Relaxed structures from a DFT study of a single Co adatom on Co(0001) with Au in a quarter of its top layer

They can include metastable forms and reference structures, such as a clean host or a free molecule. Learned potentials proposed many of the starting structures, and made any amorphous part.

A clean slab (Au4Co60, net moment 111.2 μB), relaxed in r2SCAN+rVV10 with the first 32 atoms held:
64
Lattice="9.8556 0 0 4.9278 8.5352 0 0 0 21.5" pbc="T T F"
Co 0 0 2
Co 2.464 0 2
Co 4.928 0 2
Co 7.392 0 2
Co 1.232 2.134 2
Co 3.696 2.134 2
Co 6.16 2.134 2
Co 8.624 2.134 2
Co 2.464 4.268 2
Co 4.928 4.268 2
Co 7.392 4.268 2
Co 9.856 4.268 2
Co 3.696 6.401 2
Co 6.16 6.401 2
Co 8.624 6.401 2
Co 11.088 6.401 2
Co 2.464 1.423 4.003
Co 4.928 1.423 4.003
Co 7.392 1.423 4.003
Co 9.856 1.423 4.003
Co 3.696 3.556 4.003
Co 6.16 3.556 4.003
Co 8.624 3.556 4.003
Co 11.088 3.556 4.003
Co 4.928 5.69 4.003
Co 7.392 5.69 4.003
Co 9.856 5.69 4.003
Co 12.319 5.69 4.003
Co 6.16 7.824 4.003
Co 8.624 7.824 4.003
Co 11.088 7.824 4.003
Co 13.551 7.824 4.003
Co 0 0 5.998
Co 4.928 0 5.998
Co 2.464 4.268 5.998
Co 7.392 4.268 5.998
Co 2.464 0.005 6.057
Co 7.392 0.005 6.057
Co 1.236 2.131 6.057
Co 3.692 2.131 6.057
Co 6.164 2.131 6.057
Co 8.62 2.131 6.057
Co 4.928 4.272 6.057
Co 9.856 4.272 6.057
Co 3.7 6.399 6.057
Co 6.156 6.399 6.057
Co 8.628 6.399 6.057
Co 11.084 6.399 6.057
Co 4.928 1.421 7.983
Co 9.856 1.421 7.983
Co 3.694 3.557 7.983
Co 6.161 3.557 7.983
Co 8.622 3.557 7.983
Co 11.089 3.557 7.983
Co 7.392 5.689 7.983
Co 12.319 5.689 7.983
Co 6.158 7.825 7.983
Co 8.625 7.825 7.983
Co 11.086 7.825 7.983
Co 13.553 7.825 7.983
Au 2.464 1.423 8.503
Au 7.392 1.423 8.503
Au 4.928 5.69 8.503
Au 9.856 5.69 8.503

A clean slab (Au4Co60, net moment 104.8 μB), relaxed in RPBE with the first 32 atoms held:
64
Lattice="10.0624 0 0 5.0312 8.7143 0 0 0 21.9511" pbc="T T F"
Co 0 0 2.042
Co 2.516 0 2.042
Co 5.031 0 2.042
Co 7.547 0 2.042
Co 1.258 2.179 2.042
Co 3.773 2.179 2.042
Co 6.289 2.179 2.042
Co 8.805 2.179 2.042
Co 2.516 4.357 2.042
Co 5.031 4.357 2.042
Co 7.547 4.357 2.042
Co 10.062 4.357 2.042
Co 3.773 6.536 2.042
Co 6.289 6.536 2.042
Co 8.805 6.536 2.042
Co 11.32 6.536 2.042
Co 2.516 1.452 4.087
Co 5.031 1.452 4.087
Co 7.547 1.452 4.087
Co 10.062 1.452 4.087
Co 3.773 3.631 4.087
Co 6.289 3.631 4.087
Co 8.805 3.631 4.087
Co 11.32 3.631 4.087
Co 5.031 5.809 4.087
Co 7.547 5.809 4.087
Co 10.062 5.809 4.087
Co 12.578 5.809 4.087
Co 6.289 7.988 4.087
Co 8.805 7.988 4.087
Co 11.32 7.988 4.087
Co 13.836 7.988 4.087
Co 0 0 6.128
Co 2.516 0.006 6.146
Co 5.031 0 6.128
Co 7.547 0.006 6.146
Co 1.264 2.175 6.146
Co 3.768 2.175 6.146
Co 6.295 2.175 6.146
Co 8.799 2.175 6.146
Co 2.516 4.357 6.128
Co 5.031 4.364 6.146
Co 7.547 4.357 6.128
Co 10.062 4.364 6.146
Co 3.779 6.532 6.146
Co 6.283 6.532 6.146
Co 8.81 6.532 6.146
Co 11.315 6.532 6.146
Co 5.031 1.454 8.112
Co 10.062 1.454 8.112
Co 3.775 3.63 8.112
Co 6.287 3.63 8.112
Co 8.806 3.63 8.112
Co 11.319 3.63 8.112
Co 7.547 5.811 8.112
Co 12.578 5.811 8.112
Co 6.291 7.987 8.112
Co 8.803 7.987 8.112
Co 11.322 7.987 8.112
Co 13.834 7.987 8.112
Au 2.516 1.452 8.627
Au 7.547 1.452 8.627
Au 5.031 5.809 8.627
Au 10.062 5.809 8.627
